Relaxed surfaces of Sr3AlSbO7 (I4mm)

Miller indices refer to the conventional cell with roughly a = 3.9 Å, c = 21.2 Å. A slab's termination, or an adsorbate's site, needn't be the most stable one. Unless it was free, the lattice is the bulk crystal's, which may come from another functional.

A (100) slab (8 Al, 56 O, 8 Sb and 24 Sr atoms), relaxed in r2SCAN with the first 48 atoms held:
96
Lattice="7.7629 0 0 0 20.9223 0 0 0 21.2222" pbc="T T F"
Al 1.941 1.591 8.393
Al 5.822 1.591 8.393
O 0 1.777 8.393
O 3.881 1.777 8.393
O 1.941 3.914 8.393
O 5.822 3.914 8.393
Sb 1.941 5.829 8.393
Sb 5.822 5.829 8.393
O 0 5.944 8.393
O 3.881 5.944 8.393
O 1.941 7.834 8.393
O 5.822 7.834 8.393
Sr 1.941 10.486 8.393
Sr 5.822 10.486 8.393
O 0 12.238 8.393
O 3.881 12.238 8.393
Sr 1.941 13.903 8.393
Sr 5.822 13.903 8.393
O 0 16.405 8.393
O 3.881 16.405 8.393
Sr 1.941 18.298 8.393
Sr 5.822 18.298 8.393
O 1.941 20.652 8.393
O 5.822 20.652 8.393
Sr 0 0.025 10.333
Sr 3.881 0.025 10.333
O 1.941 1.777 10.333
O 5.822 1.777 10.333
Sr 0 3.442 10.333
Sr 3.881 3.442 10.333
O 1.941 5.944 10.333
O 5.822 5.944 10.333
Sr 0 7.837 10.333
Sr 3.881 7.837 10.333
O 0 10.19 10.333
O 3.881 10.19 10.333
Al 0 12.052 10.333
Al 3.881 12.052 10.333
O 1.941 12.238 10.333
O 5.822 12.238 10.333
O 0 14.376 10.333
O 3.881 14.376 10.333
Sb 0 16.29 10.333
Sb 3.881 16.29 10.333
O 1.941 16.405 10.333
O 5.822 16.405 10.333
O 0 18.295 10.333
O 3.881 18.295 10.333
O 1.94 16.631 6.113
O 5.822 16.623 6.119
O 1.941 5.891 6.416
O 5.822 5.891 6.416
Sb 0.001 16.411 6.43
Sb 3.881 16.413 6.43
O 1.941 1.774 6.497
O 5.822 1.776 6.497
Sr 0 7.764 6.548
Sr 3.882 7.764 6.548
O 1.941 12.15 6.483
O 5.823 12.152 6.484
O 0.003 14.535 6.475
O 3.877 14.537 6.472
Sr 0 0.003 6.639
Sr 3.881 0.005 6.639
Al 3.88 11.861 6.627
Al 7.762 11.862 6.627
O 3.882 18.38 6.618
O 7.761 18.379 6.617
Sr 0 3.553 6.678
Sr 3.882 3.554 6.678
O 3.881 10.08 6.714
O 7.762 10.08 6.715
Sr 1.941 14.015 12.048
Sr 5.822 14.014 12.049
O 1.941 20.541 12.012
O 5.823 20.54 12.011
Al 1.943 1.399 12.099
Al 5.824 1.399 12.099
O 1.941 7.919 12.108
O 5.822 7.919 12.108
Sr 1.941 10.465 12.087
Sr 5.822 10.464 12.086
O 0 1.689 12.242
O 3.881 1.689 12.242
O 0 12.236 12.228
O 3.881 12.237 12.228
Sr 1.94 18.225 12.178
Sr 5.822 18.223 12.178
O 1.94 4.075 12.253
O 5.824 4.075 12.254
Sb 1.941 5.952 12.296
Sb 5.823 5.952 12.296
O 0 16.352 12.31
O 3.882 16.352 12.31
O 0 6.169 12.61
O 3.882 6.167 12.607

A (100) slab (8 Al, 56 O, 8 Sb and 24 Sr atoms), relaxed in r2SCAN with the first 24 atoms held:
96
Lattice="7.7629 0 0 0 20.9223 0 0 0 21.2222" pbc="T T F"
O 1.94 16.631 6.113
O 5.822 16.623 6.119
O 1.941 5.891 6.416
O 5.822 5.891 6.416
Sb 0.001 16.411 6.43
Sb 3.881 16.413 6.43
O 1.941 1.774 6.497
O 5.822 1.776 6.497
Sr 0 7.764 6.548
Sr 3.882 7.764 6.548
O 1.941 12.15 6.483
O 5.823 12.152 6.484
O 0.003 14.535 6.475
O 3.877 14.537 6.472
Sr 0 0.003 6.639
Sr 3.881 0.005 6.639
Al 3.88 11.861 6.627
Al 7.762 11.862 6.627
O 3.882 18.38 6.618
O 7.761 18.379 6.617
Sr 0 3.553 6.678
Sr 3.882 3.554 6.678
O 3.881 10.08 6.714
O 7.762 10.08 6.715
O 0 5.873 8.248
Sr 1.94 13.973 8.175
Sr 5.822 13.958 8.187
Sr 5.822 18.27 8.345
Al 1.947 1.675 8.426
Al 5.815 1.676 8.427
O 0 1.793 8.435
O 3.881 1.778 8.427
O 1.959 3.866 8.406
O 5.804 3.866 8.405
Sb 1.932 5.804 8.354
Sb 5.831 5.804 8.354
O 1.944 7.827 8.383
O 5.819 7.827 8.384
Sr 1.94 10.427 8.389
Sr 5.821 10.42 8.384
O 0 12.294 8.386
O 3.882 12.296 8.384
O 0.052 16.405 8.402
O 3.83 16.405 8.402
Sr 1.941 18.267 8.372
O 1.937 20.662 8.364
O 5.826 20.658 8.367
O 3.882 5.898 8.579
O 5.822 16.45 10.242
O 1.948 1.807 10.338
O 5.816 1.811 10.333
O 1.674 5.899 10.316
O 6.091 5.896 10.316
Sr 3.878 7.848 10.331
Sr 0.002 7.863 10.337
O 0.013 10.249 10.343
O 3.869 10.249 10.332
Al 3.888 12.166 10.261
Al 7.756 12.165 10.265
O 1.941 12.304 10.259
O 5.821 12.251 10.267
O 3.961 14.331 10.292
O 7.684 14.331 10.291
Sr 0.006 20.822 10.269
Sr 3.875 20.831 10.279
O 1.941 16.188 10.394
Sb 3.888 16.262 10.401
Sb 7.756 16.262 10.4
O 0.08 18.255 10.38
O 3.801 18.255 10.38
Sr -0.001 3.468 10.592
Sr 3.882 3.491 10.677
O 5.821 20.435 11.923
Sr 1.95 10.544 12.026
Sr 5.812 10.533 12.028
Sr 1.94 13.988 12.007
Sr 5.823 13.977 12.04
O 1.942 20.442 11.952
Al 1.929 1.275 12.059
Al 5.831 1.271 12.051
O 3.881 5.94 12.095
O 2.036 7.948 12.104
O 5.727 7.948 12.098
O 0.003 12.291 12.202
O 3.878 12.287 12.202
Sr 1.941 18.165 12.206
Sr 5.822 18.159 12.217
O 3.886 1.583 12.272
O 7.76 1.564 12.256
Sb 1.9 6.003 12.256
Sb 5.862 6.003 12.255
O 1.835 4.139 12.418
O 5.928 4.141 12.419
O 3.938 16.317 12.358
O 7.706 16.317 12.358
O 0 6.369 12.666

A (100) slab with H added as an adsorbate (8 Al, 1 H, 56 O, 8 Sb and 24 Sr atoms, net moment 1 μB), relaxed in r2SCAN with the first 24 atoms held:
97
Lattice="7.7629 0 0 0 20.9223 0 0 0 21.2222" pbc="T T F"
O 1.94 16.631 6.113
O 5.822 16.623 6.119
O 1.941 5.891 6.416
O 5.822 5.891 6.416
Sb 0.001 16.411 6.43
Sb 3.881 16.413 6.43
O 1.941 1.774 6.497
O 5.822 1.776 6.497
Sr 0 7.764 6.548
Sr 3.882 7.764 6.548
O 1.941 12.15 6.483
O 5.823 12.152 6.484
O 0.003 14.535 6.475
O 3.877 14.537 6.472
Sr 0 0.003 6.639
Sr 3.881 0.005 6.639
Al 3.88 11.861 6.627
Al 7.762 11.862 6.627
O 3.882 18.38 6.618
O 7.761 18.379 6.617
Sr 0 3.553 6.678
Sr 3.882 3.554 6.678
O 3.881 10.08 6.714
O 7.762 10.08 6.715
O 7.761 5.831 8.243
Sr 1.94 13.975 8.175
Sr 5.823 13.962 8.189
Sb 1.934 5.809 8.349
Sr 5.822 18.273 8.341
Al 1.948 1.662 8.406
Al 5.812 1.656 8.41
O 0.002 1.793 8.418
O 3.876 1.774 8.414
O 1.972 3.864 8.394
O 5.794 3.862 8.405
Sb 5.835 5.801 8.39
O 1.94 7.822 8.373
O 5.839 7.81 8.426
Sr 1.939 10.425 8.393
Sr 5.826 10.423 8.394
O 0.001 12.3 8.386
O 3.883 12.307 8.381
O 0.034 16.413 8.404
O 3.846 16.413 8.404
Sr 1.939 18.267 8.368
O 1.934 20.662 8.36
O 5.825 20.657 8.352
O 3.883 5.892 8.584
O 1.941 1.82 10.307
O 5.812 1.811 10.287
O 1.642 5.863 10.294
Sr 3.898 7.849 10.325
O 0.033 10.252 10.338
O 3.855 10.262 10.317
Al 0.001 12.162 10.264
Al 3.886 12.169 10.255
O 1.942 12.323 10.252
O 5.825 12.257 10.26
O 3.973 14.356 10.303
O 7.672 14.358 10.303
O 5.821 16.501 10.267
Sr 0.007 20.847 10.284
Sr 3.862 20.844 10.284
Sr 0.011 3.498 10.436
O 6.101 5.792 10.412
Sr 7.757 7.843 10.379
O 1.94 16.203 10.377
Sb 3.887 16.287 10.407
Sb 7.756 16.288 10.407
O 0.093 18.285 10.371
O 3.785 18.284 10.374
Sr 3.882 3.493 10.55
O 5.816 20.48 11.924
Al 5.805 1.326 12.016
Al 1.929 1.369 12.048
O 3.892 5.779 11.957
O 5.755 8.05 11.962
Sr 1.962 10.536 12.014
Sr 5.816 10.547 12.024
Sr 1.94 13.995 12.003
Sr 5.825 13.978 12.036
O 1.925 20.521 11.979
O 2.114 7.898 12.096
O 3.895 1.648 12.238
Sb 1.934 5.941 12.223
O 0.011 12.3 12.195
O 3.875 12.297 12.193
Sr 1.938 18.216 12.199
Sr 5.821 18.194 12.223
O 7.732 1.66 12.254
O 6.055 3.976 12.44
O 1.791 4.062 12.365
Sb 5.845 6.097 12.412
O 3.926 16.364 12.363
O 7.717 16.367 12.363
O 0.063 6.316 12.674
H 6.794 3.721 13.013

A (100) slab with H added as an adsorbate (8 Al, 1 H, 56 O, 8 Sb and 24 Sr atoms, net moment 1 μB), relaxed in r2SCAN with the first 24 atoms held:
97
Lattice="7.7629 0 0 0 20.9223 0 0 0 21.2222" pbc="T T F"
O 1.94 16.631 6.113
O 5.822 16.623 6.119
O 1.941 5.891 6.416
O 5.822 5.891 6.416
Sb 0.001 16.411 6.43
Sb 3.881 16.413 6.43
O 1.941 1.774 6.497
O 5.822 1.776 6.497
Sr 0 7.764 6.548
Sr 3.882 7.764 6.548
O 1.941 12.15 6.483
O 5.823 12.152 6.484
O 0.003 14.535 6.475
O 3.877 14.537 6.472
Sr 0 0.003 6.639
Sr 3.881 0.005 6.639
Al 3.88 11.861 6.627
Al 7.762 11.862 6.627
O 3.882 18.38 6.618
O 7.761 18.379 6.617
Sr 0 3.553 6.678
Sr 3.882 3.554 6.678
O 3.881 10.08 6.714
O 7.762 10.08 6.715
O 7.757 5.84 8.239
Sr 1.939 13.974 8.218
Sr 5.822 13.981 8.187
O 5.808 3.836 8.348
Sb 1.928 5.814 8.346
Sr 1.936 18.287 8.34
O 1.951 20.663 8.339
Al 1.939 1.647 8.399
Al 5.827 1.689 8.392
O 0.002 1.793 8.409
O 3.883 1.786 8.417
O 1.955 3.867 8.387
Sb 5.832 5.778 8.377
O 1.961 7.814 8.37
O 5.813 7.785 8.447
Sr 1.938 10.389 8.38
Sr 5.823 10.406 8.391
O 0 12.289 8.404
O 3.881 12.297 8.399
O 0.06 16.414 8.412
O 3.826 16.409 8.411
Sr 5.832 18.268 8.35
O 5.827 20.672 8.362
O 3.88 5.83 8.593
Sr 3.94 20.854 10.215
Sr 7.72 -0.001 10.338
O 1.917 1.795 10.273
O 5.85 1.831 10.277
O 1.631 5.832 10.294
O 3.903 10.206 10.326
O 7.737 10.191 10.346
Al 0.008 12.079 10.274
Al 3.871 12.092 10.265
O 1.939 12.198 10.272
O 5.823 12.296 10.254
O 5.827 16.083 10.259
O 4.117 18.344 10.329
O 7.547 18.358 10.336
Sr 0.021 3.534 10.429
Sr 3.817 3.573 10.431
O 6.096 5.688 10.375
Sr 3.923 7.782 10.375
O 0.182 14.439 10.388
O 3.709 14.429 10.385
Sb 3.892 16.36 10.432
Sb 7.762 16.368 10.436
O 1.946 16.709 10.382
Sr 7.681 7.763 10.453
O 3.848 5.747 11.895
O 1.998 20.468 11.866
Al 2.113 1.306 12.003
O 5.724 7.838 12.048
Sr 1.953 10.451 12.018
Sr 5.804 10.476 12.036
Sr 5.828 13.995 11.962
Al 5.555 1.701 12.051
O 2.062 7.87 12.127
Sr 1.941 13.905 12.055
O 5.894 20.843 12.134
O 3.795 1.743 12.217
O 5.921 3.617 12.221
Sb 1.913 5.917 12.236
O 3.886 12.243 12.184
O 7.756 12.247 12.185
Sr 5.831 18.43 12.218
Sr 1.951 18.217 12.342
O 1.8 4.056 12.412
Sb 5.816 5.771 12.399
O 3.922 16.532 12.385
O 7.728 16.541 12.388
O 0.515 1.788 12.648
O 0.021 6.198 12.603
H 0.569 2.686 13.01

A (100) slab with H added as an adsorbate (8 Al, 1 H, 56 O, 8 Sb and 24 Sr atoms, net moment 1 μB), relaxed in r2SCAN with the first 24 atoms held:
97
Lattice="7.7629 0 0 0 20.9223 0 0 0 21.2222" pbc="T T F"
O 1.94 16.631 6.113
O 5.822 16.623 6.119
O 1.941 5.891 6.416
O 5.822 5.891 6.416
Sb 0.001 16.411 6.43
Sb 3.881 16.413 6.43
O 1.941 1.774 6.497
O 5.822 1.776 6.497
Sr 0 7.764 6.548
Sr 3.882 7.764 6.548
O 1.941 12.15 6.483
O 5.823 12.152 6.484
O 0.003 14.535 6.475
O 3.877 14.537 6.472
Sr 0 0.003 6.639
Sr 3.881 0.005 6.639
Al 3.88 11.861 6.627
Al 7.762 11.862 6.627
O 3.882 18.38 6.618
O 7.761 18.379 6.617
Sr 0 3.553 6.678
Sr 3.882 3.554 6.678
O 3.881 10.08 6.714
O 7.762 10.08 6.715
O 0.002 5.86 8.241
Sr 1.94 13.981 8.189
Sr 5.824 13.975 8.216
O 1.947 3.836 8.347
Sb 5.829 5.811 8.347
Sr 1.948 18.268 8.35
Sr 5.817 18.286 8.337
O 5.836 20.665 8.34
Al 1.949 1.69 8.393
Al 5.812 1.652 8.4
O 0 1.796 8.429
O 3.88 1.785 8.399
O 5.817 3.865 8.384
Sb 1.928 5.778 8.377
O 1.957 7.787 8.444
O 5.787 7.813 8.375
Sr 1.938 10.407 8.391
Sr 5.824 10.391 8.381
O 0.001 12.291 8.403
O 3.882 12.299 8.399
O 3.933 16.412 8.412
O 7.715 16.411 8.411
O 1.938 20.672 8.362
O 3.879 5.813 8.597
Sr 0.048 20.854 10.212
O 1.98 1.829 10.279
O 5.773 1.799 10.274
O 6.129 5.822 10.295
O 0.024 10.193 10.343
O 3.86 10.211 10.326
Al 3.892 12.095 10.266
Al 7.755 12.083 10.273
O 5.825 12.201 10.271
O 1.941 12.298 10.254
O 1.945 16.084 10.268
O 0.233 18.347 10.33
O 3.663 18.355 10.335
Sr 3.829 20.917 10.328
Sr 7.697 3.575 10.428
O 1.653 5.69 10.37
Sr 0.071 7.759 10.45
Sr 3.83 7.794 10.363
O 4.061 14.434 10.387
O 7.589 14.435 10.386
Sb 0.009 16.363 10.434
Sb 3.879 16.365 10.435
O 5.825 16.708 10.377
Sr 3.894 3.541 10.459
O 3.895 5.788 11.86
O 5.851 20.467 11.864
Al 5.981 1.302 12
Al 1.658 1.697 12.048
O 2.015 7.846 12.047
Sr 1.954 10.477 12.035
Sr 5.81 10.454 12.018
Sr 1.941 13.995 11.963
O 5.705 7.872 12.13
Sr 5.826 13.908 12.056
O 2.02 20.846 12.14
O 7.665 1.712 12.197
O 1.964 3.62 12.213
Sb 5.825 5.92 12.235
O 0.007 12.246 12.185
O 3.878 12.247 12.185
Sr 1.95 18.432 12.218
Sr 5.825 18.216 12.341
Sb 1.944 5.779 12.394
O 0.036 16.536 12.386
O 3.85 16.535 12.387
O 5.852 4.063 12.451
O 7.729 6.141 12.57
O 4.41 1.833 12.667
H 4.513 2.722 13.038
